Relaxed surfaces of Zr3Ge (P42/n)

Miller indices refer to the conventional cell with roughly a = 11.1 Å, c = 5.5 Å. A slab's termination, or an adsorbate's site, needn't be the most stable one. Unless it was free, the lattice is the bulk crystal's, which may come from another functional.

A (211) slab (24 Ge and 72 Zr atoms), relaxed in r2SCAN:
96
Lattice="12.3844 0 0 -4.8411 14.828 0 0 0 26.7125" pbc="T T F"
Ge 4.625 12.043 7.564
Zr -3.233 12.958 8.008
Zr 2.955 9.962 8.102
Zr 7.09 10.99 8.503
Ge 11.564 2.085 8.629
Zr -0.005 12.058 8.676
Zr 2.428 6.868 8.777
Zr 6.053 14.089 8.833
Ge 8.266 8.506 9.031
Ge -0.268 6.117 9.131
Zr 1.519 0.706 9.178
Zr 5.383 8.253 9.174
Zr 2.737 13.361 9.176
Zr 8.982 1.479 9.337
Zr 0.362 8.799 9.322
Zr 4.839 0.328 9.414
Zr 10.231 4.216 9.937
Zr -2.436 10.616 9.921
Zr 1.015 3.783 10.015
Zr 6.369 3.162 10.096
Zr 7.506 6.133 10.251
Zr 4.808 11.253 10.319
Ge 3.509 2.554 10.389
Ge 1.895 10.952 10.377
Ge -1.921 13.354 10.351
Zr -2.136 7.469 10.749
Zr 4.04 5.422 10.754
Zr 7.759 12.906 10.924
Ge 7.022 0.586 11.102
Zr 3.175 8.628 11.246
Zr 11.643 1.342 11.398
Zr 7.242 9.68 11.431
Zr 0.573 13.135 11.609
Zr 1.067 6.515 11.658
Zr 4.635 14.161 11.829
Ge 5.674 7.393 11.911
Zr 2.402 0.525 12.195
Zr 0.028 9.814 12.198
Zr 8.588 2.625 12.262
Ge 9.187 5.44 12.363
Zr 5.138 1.836 12.715
Ge -2.677 9.363 12.72
Zr -0.8 4.106 12.794
Ge 5.891 11.805 12.804
Zr 2.442 3.719 12.943
Zr 6.389 4.739 12.892
Zr 2.97 11.474 12.872
Zr -2.172 12.085 12.901
Zr 3.856 6.457 13.821
Zr 7.803 7.477 13.77
Zr 7.576 13.939 13.812
Zr 2.434 14.55 13.841
Zr -1.339 7.09 13.918
Ge -0.487 14.219 13.908
Ge 0.538 1.834 13.993
Zr 5.107 9.361 13.997
Ge 1.059 5.756 14.349
Zr 10.217 1.383 14.514
Zr 1.658 8.572 14.45
Zr 7.843 10.672 14.518
Ge 4.571 3.804 14.802
Zr 0.769 11.863 14.884
Zr 9.178 4.681 15.055
Zr 4.831 12.889 15.104
Zr 3.003 1.517 15.282
Zr -1.397 9.854 15.314
Zr 7.071 2.568 15.466
Ge 3.223 10.61 15.611
Zr -2.355 13.118 15.788
Zr -0.003 3.727 15.964
Zr 6.205 5.775 15.959
Ge 8.351 0.245 16.336
Ge 6.737 8.643 16.324
Ge 7.325 12.67 16.362
Zr 0.596 14.771 16.394
Zr 2.74 5.063 16.461
Zr 3.876 8.035 16.617
Zr 9.23 7.414 16.698
Zr 0.297 0.581 16.792
Zr 0.014 6.981 16.775
Zr 5.407 10.869 17.299
Zr 9.883 2.398 17.391
Zr 1.264 9.717 17.375
Zr 4.863 2.943 17.538
Zr 8.727 10.49 17.534
Zr 2.667 12.663 17.537
Ge 10.513 5.079 17.581
Ge 1.979 2.69 17.681
Zr 7.817 4.328 17.936
Zr -0.648 11.936 17.879
Zr 5.409 13.966 18.036
Ge -1.319 9.111 18.084
Zr 3.156 0.206 18.21
Zr 7.291 1.235 18.611
Zr -3.748 13.067 18.704
Ge 0.78 13.982 19.149

A (120) slab (24 Ge and 72 Zr atoms), relaxed in r2SCAN:
96
Lattice="5.4751 0 0 0 24.8391 0 0 0 29.152" pbc="T T F"
Zr 4.141 17.405 7.67
Ge 2.682 15.039 7.77
Zr 1.418 7.265 8.038
Ge 0.114 11.71 8.176
Zr 2.667 22.418 8.251
Zr 1.191 0.505 8.439
Zr 1.298 4.203 8.394
Zr 4.1 5.8 8.419
Zr 5.444 14.518 8.359
Ge 5.379 22.913 8.451
Zr 4.366 9.144 8.603
Zr 2.856 12.339 8.593
Zr 0.149 20.141 8.579
Ge 2.89 19.687 8.728
Zr 3.752 2.677 9.197
Zr 1.39 17.301 9.206
Zr 1.437 9.914 10.016
Zr 3.973 24.787 10.271
Ge 2.932 7.595 10.365
Zr 2.889 14.874 10.547
Ge 5.257 4.415 10.734
Zr 4.234 17.971 10.663
Zr 4.114 21.512 10.795
Zr 1.356 23.255 10.834
Zr 0.148 7.175 10.893
Zr 5.326 12.679 10.851
Zr 1.153 1.89 10.953
Ge 0.188 15.455 11.001
Zr 2.553 4.947 11.168
Ge 2.551 12.21 11.382
Zr 1.573 19.976 11.414
Zr 4.091 9.922 11.705
Zr 4.062 2.51 12.53
Zr 1.566 17.266 12.677
Ge 2.542 0.206 12.771
Zr 2.572 7.482 13.13
Ge 0.2 21.775 13.1
Zr 1.198 10.524 13.226
Zr 1.336 14.025 13.294
Zr 4.124 15.729 13.301
Zr 5.33 24.569 13.343
Zr 0.148 5.253 13.428
Zr 4.277 19.266 13.381
Ge 5.269 8.048 13.569
Zr 2.897 22.344 13.588
Zr 3.924 12.504 13.894
Ge 2.927 4.791 13.973
Zr 1.399 2.482 14.257
Zr 1.399 19.873 14.895
Ge 2.927 17.564 15.179
Zr 3.924 9.851 15.258
Zr 2.897 0.011 15.564
Ge 5.269 14.307 15.583
Zr 0.148 17.102 15.724
Zr 4.277 3.089 15.771
Zr 5.33 22.625 15.809
Zr 4.124 6.626 15.851
Zr 1.336 8.33 15.858
Zr 1.198 11.831 15.926
Zr 2.572 14.873 16.022
Ge 0.2 0.58 16.052
Ge 2.542 22.149 16.381
Zr 1.566 5.09 16.475
Zr 4.062 19.845 16.622
Zr 4.091 12.433 17.447
Zr 1.573 2.379 17.738
Ge 2.551 10.145 17.77
Zr 2.553 17.408 17.984
Ge 0.188 6.9 18.152
Zr 1.153 20.465 18.199
Zr 5.326 9.676 18.301
Zr 0.148 15.18 18.259
Zr 1.356 23.939 18.318
Zr 4.114 0.843 18.357
Ge 5.257 17.94 18.418
Zr 4.234 4.384 18.489
Zr 2.889 7.481 18.605
Ge 2.932 14.76 18.787
Zr 3.973 22.407 18.881
Zr 1.437 12.441 19.136
Zr 1.39 5.054 19.946
Zr 3.752 19.678 19.955
Ge 2.89 2.668 20.424
Zr 4.366 13.211 20.549
Zr 0.149 2.215 20.573
Zr 2.856 10.016 20.559
Zr 4.1 16.556 20.734
Zr 1.191 21.85 20.713
Ge 5.379 24.281 20.701
Zr 5.444 7.837 20.793
Zr 1.298 18.152 20.758
Zr 2.667 24.776 20.901
Ge 0.114 10.645 20.976
Zr 1.418 15.091 21.114
Ge 2.682 7.316 21.383
Zr 4.141 4.951 21.482

A (111) slab (24 Ge and 72 Zr atoms), relaxed in r2SCAN:
96
Lattice="12.3844 0 0 2.4206 12.1455 0 0 0 28.2154" pbc="T T F"
Zr 11.891 5.022 7.847
Ge 12.202 2.218 7.942
Zr 8.869 6.209 8.135
Zr 4.32 8.038 8.054
Ge 7.058 8.315 8.228
Zr 2.469 3.098 8.315
Ge 4.24 5.214 8.319
Zr 3.772 12.085 8.344
Zr 11.282 8.2 8.623
Ge 11.581 11.069 8.588
Zr 8.85 10.459 8.827
Zr 4.714 0.8 8.933
Zr 9.805 3.346 8.909
Zr 14.057 9.798 9.064
Zr 6.408 3.667 9.244
Zr 1.775 6.23 9.34
Zr 11.029 0.553 9.933
Zr 7.782 0.939 10.053
Zr 5.735 10.041 10.054
Zr 5.933 6.538 10.182
Zr 12.783 3.496 10.509
Ge 8.391 5.174 10.58
Zr 8.674 8.143 10.608
Zr 11.082 5.957 10.701
Zr 2.642 1.117 10.887
Ge 3.233 11.171 10.935
Zr 3.707 4.179 10.977
Ge 12.929 8.142 10.97
Zr 3.492 8.282 11.137
Zr 10.946 10.169 11.214
Ge 5.437 1.934 11.321
Zr 7.871 11.292 11.705
Zr 9.663 3.065 12.005
Ge 9.689 0.297 12.37
Zr 6.517 4.23 12.48
Zr 1.632 6.067 12.489
Ge 4.54 6.237 12.727
Zr 13.773 10.155 12.72
Zr 12.458 1.113 12.79
Ge 1.899 3.201 12.865
Zr 6.382 8.395 13.036
Zr 8.863 6.198 13.136
Ge 9.094 9.128 13.174
Zr 4.756 10.889 13.281
Zr 7.306 1.264 13.393
Zr 11.565 7.819 13.489
Zr 4.06 1.627 13.747
Zr 11.775 4.316 13.717
Zr 3.312 8.06 14.498
Zr 11.027 10.749 14.469
Zr 3.521 4.558 14.726
Zr 7.78 11.113 14.822
Zr 10.33 1.487 14.934
Ge 5.993 3.248 15.042
Zr 6.224 6.178 15.079
Zr 8.704 3.982 15.179
Ge 13.187 9.176 15.35
Zr 2.629 11.263 15.426
Zr 1.314 2.221 15.495
Ge 10.547 6.14 15.488
Zr 13.455 6.309 15.727
Zr 8.57 8.146 15.735
Ge 5.398 12.079 15.845
Zr 5.423 9.311 16.21
Zr 7.216 1.085 16.51
Ge 9.649 10.442 16.894
Zr 4.14 2.207 17.002
Zr 11.595 4.095 17.078
Ge 2.158 4.234 17.245
Zr 11.379 8.197 17.238
Ge 11.853 1.206 17.281
Zr 12.444 11.26 17.329
Zr 4.005 6.42 17.514
Zr 6.413 4.233 17.608
Ge 6.696 7.202 17.636
Zr 2.303 8.881 17.706
Zr 9.154 5.839 18.033
Zr 9.351 2.335 18.162
Zr 7.305 11.437 18.162
Zr 4.057 11.824 18.282
Zr 13.312 6.147 18.875
Zr 8.678 8.71 18.971
Zr 1.029 2.579 19.151
Zr 5.281 9.03 19.306
Zr 10.372 11.576 19.283
Zr 6.237 1.918 19.388
Ge 3.506 1.307 19.628
Zr 3.805 4.177 19.592
Zr 11.314 0.291 19.871
Ge 10.846 7.162 19.896
Zr 12.618 9.279 19.901
Ge 8.029 4.061 19.987
Zr 6.218 6.168 20.081
Zr 10.767 4.338 20.162
Ge 2.884 10.159 20.274
Zr 3.196 7.354 20.368

A (201) slab (24 Ge and 72 Zr atoms), relaxed in r2SCAN:
96
Lattice="11.1084 0 0 0 15.5982 0 0 0 26.8959" pbc="T T F"
Zr 3.619 9.906 7.838
Zr 9.937 11.906 7.776
Zr 6.725 11.478 8.081
Zr 4.054 13.041 8.228
Zr 0.484 9.277 8.26
Zr 10.362 1.071 8.446
Zr 8.047 14.357 8.464
Zr 2.536 7.055 8.695
Zr 6.289 8.268 8.806
Ge 8.782 9.734 8.918
Ge 5.005 5.882 9.075
Zr 5.031 0.191 9.174
Ge 3.165 2.218 9.246
Ge 10.661 14.001 9.323
Zr 9.14 3.865 9.43
Ge 7.734 1.339 9.455
Zr 1.639 11.975 9.525
Ge 0.493 5.333 9.571
Zr 5.7 3.245 9.831
Zr 9.628 7.286 10.01
Zr 1.828 15.449 9.96
Ge 6.045 13.299 10.084
Ge 2.342 9.394 10.242
Zr 4.806 10.835 10.356
Zr 8.621 12.279 10.518
Zr 0.65 2.569 10.598
Zr 3.011 4.711 10.684
Zr 7.138 5.902 11.043
Zr 10.695 9.968 11.077
Zr 4.389 7.721 11.223
Zr 9.786 0.184 11.281
Zr 7.393 9.214 11.47
Zr 3.667 13.752 11.487
Zr 1.221 7.296 11.662
Zr 6.763 15.353 11.752
Zr 3.975 1.468 11.875
Zr 10.278 4.931 12.033
Zr 0.384 13.122 11.978
Zr 7.965 2.767 12.095
Zr 2.467 10.794 12.594
Zr 6.337 12.186 12.733
Ge 8.788 13.653 12.919
Zr 5.146 4.157 12.961
Ge 5.062 9.729 13.039
Zr 1.544 0.278 13.202
Ge 10.573 2.232 13.174
Ge 3.246 6.148 13.246
Zr 9.283 7.614 13.193
Ge 7.862 5.159 13.65
Zr 1.826 3.693 13.703
Ge 0.536 9.075 13.721
Zr 9.564 11.03 13.694
Ge 6.046 1.578 13.857
Zr 5.963 7.15 13.935
Ge 2.321 13.253 13.977
Zr 4.771 14.72 14.163
Zr 8.642 0.513 14.302
Zr 3.143 8.541 14.801
Zr 0.831 6.376 14.862
Zr 10.724 13.784 14.918
Zr 7.133 9.839 15.021
Zr 4.345 11.553 15.144
Zr 9.887 4.011 15.233
Zr 3.715 2.093 15.426
Zr 7.442 13.154 15.409
Zr 1.322 11.124 15.615
Zr 6.719 3.587 15.673
Zr 0.414 1.34 15.818
Zr 3.97 5.405 15.853
Zr 8.098 6.597 16.212
Zr 10.459 8.738 16.297
Zr 2.488 14.626 16.378
Zr 6.302 0.472 16.54
Ge 8.767 1.913 16.654
Ge 5.064 13.606 16.811
Zr 1.481 4.022 16.885
Zr 9.28 11.456 16.936
Zr 5.408 8.062 17.065
Ge 10.615 5.975 17.325
Ge 3.374 9.969 17.441
Zr 9.469 14.931 17.371
Zr 1.969 7.442 17.466
Ge 7.943 9.09 17.649
Ge 0.447 12.905 17.573
Zr 6.078 11.116 17.722
Ge 6.103 5.426 17.82
Ge 2.326 1.574 17.978
Zr 4.819 3.039 18.09
Zr 8.573 4.252 18.201
Zr 0.746 10.236 18.45
Zr 3.061 12.549 18.432
Zr 10.624 2.031 18.636
Zr 7.054 13.865 18.668
Zr 4.384 15.428 18.815
Zr 7.49 1.402 19.058
Zr 1.171 15 19.12

A (100) slab (8 Ge and 24 Zr atoms), relaxed in r2SCAN:
32
Lattice="5.4751 0 0 0 11.1084 0 0 0 25.5069" pbc="T T F"
Zr 2.777 4.448 7.63
Ge 0.101 5.053 7.591
Zr 4.448 9.304 8.374
Zr 1.422 7.422 8.502
Zr 5.314 2.54 8.808
Zr 1.467 10.758 9.215
Ge 2.571 2.309 9.315
Zr 4.124 6.298 9.635
Zr 1.342 4.809 10.345
Ge 2.913 8.77 10.531
Zr 4.131 0.349 10.651
Zr 0.155 8.625 11.17
Zr 3.994 3.652 11.538
Zr 1.159 1.613 11.735
Ge 5.288 6.04 12.322
Zr 2.588 6.75 12.467
Zr 2.588 9.912 13.04
Ge 5.288 10.623 13.184
Zr 1.159 3.941 13.772
Zr 3.994 1.902 13.969
Zr 0.155 8.037 14.337
Zr 4.131 5.206 14.856
Ge 2.913 7.893 14.976
Zr 1.342 0.746 15.161
Zr 4.124 10.364 15.872
Ge 2.571 3.245 16.192
Zr 1.467 5.904 16.292
Zr 5.314 3.014 16.699
Zr 1.422 9.24 17.005
Zr 4.448 7.359 17.133
Ge 0.101 0.502 17.916
Zr 2.777 1.106 17.877

A (310) slab (24 Ge and 72 Zr atoms), relaxed in r2SCAN:
96
Lattice="5.4751 0 0 0 35.1278 0 0 0 25.9223" pbc="T T F"
Zr 5.333 15.972 7.738
Zr 0.142 33.536 7.738
Ge 2.554 16.047 8.177
Ge 2.921 33.61 8.177
Zr 4.183 0.924 8.504
Zr 4.466 11.833 8.486
Zr 1.292 18.488 8.504
Zr 1.009 29.397 8.486
Zr 1.449 13.486 8.844
Zr 4.026 31.05 8.844
Ge 0.2 7.565 9.089
Ge 5.275 25.129 9.089
Zr 1.448 10.093 9.204
Zr 4.027 27.656 9.204
Zr 2.865 6.846 9.307
Zr 2.61 24.41 9.307
Ge 0.173 2.96 9.668
Ge 5.302 20.524 9.668
Zr 2.892 3.626 9.779
Zr 2.583 21.19 9.779
Zr 1.445 0.428 9.851
Zr 4.031 17.992 9.851
Zr 4.111 14.583 10.039
Zr 1.364 32.147 10.039
Zr 4.138 9.365 10.577
Zr 1.337 26.929 10.577
Ge 2.924 12.01 10.698
Zr 1.159 16.14 10.694
Ge 2.552 29.574 10.698
Zr 4.316 33.704 10.694
Zr 5.391 5.453 10.866
Zr 0.084 23.017 10.866
Zr 0.162 12.077 11.361
Zr 5.313 29.641 11.361
Zr 4.248 1.387 11.711
Ge 2.597 5.547 11.731
Zr 1.227 18.951 11.711
Ge 2.878 23.11 11.731
Zr 1.335 8.167 11.79
Zr 4.14 25.731 11.79
Zr 1.369 2.937 12.376
Zr 4.106 20.501 12.376
Ge 5.289 14.585 12.699
Zr 4.006 17.084 12.681
Ge 0.186 32.149 12.699
Zr 1.469 34.648 12.681
Zr 2.595 13.868 12.771
Zr 2.88 31.432 12.771
Zr 4.006 7.505 13.241
Ge 5.289 10.004 13.224
Zr 2.595 10.722 13.151
Zr 1.469 25.069 13.241
Ge 0.186 27.568 13.224
Zr 2.88 28.286 13.151
Zr 4.106 4.089 13.546
Zr 1.369 21.652 13.546
Zr 1.335 16.422 14.132
Zr 4.14 33.986 14.132
Ge 2.878 1.479 14.192
Zr 1.227 5.638 14.211
Ge 2.597 19.043 14.192
Zr 4.248 23.202 14.211
Zr 0.162 12.512 14.561
Zr 5.313 30.076 14.561
Zr 0.084 1.572 15.057
Zr 5.391 19.136 15.057
Zr 1.159 8.449 15.228
Ge 2.924 12.579 15.224
Zr 4.316 26.013 15.228
Ge 2.552 30.143 15.224
Zr 4.138 15.224 15.345
Zr 1.337 32.788 15.345
Zr 4.111 10.006 15.884
Zr 1.364 27.57 15.884
Zr 2.583 3.399 16.143
Zr 4.031 6.597 16.071
Zr 2.892 20.963 16.143
Zr 1.445 24.161 16.071
Ge 5.302 4.066 16.254
Ge 0.173 21.63 16.254
Zr 2.61 0.18 16.615
Zr 2.865 17.744 16.615
Zr 1.448 14.497 16.718
Zr 4.027 32.061 16.718
Ge 0.2 17.025 16.833
Ge 5.275 34.589 16.833
Zr 1.449 11.103 17.078
Zr 4.026 28.667 17.078
Zr 1.292 6.101 17.418
Zr 4.466 12.756 17.436
Zr 4.183 23.665 17.418
Zr 1.009 30.32 17.436
Ge 2.554 8.543 17.745
Ge 2.921 26.107 17.745
Zr 5.333 8.617 18.184
Zr 0.142 26.181 18.184
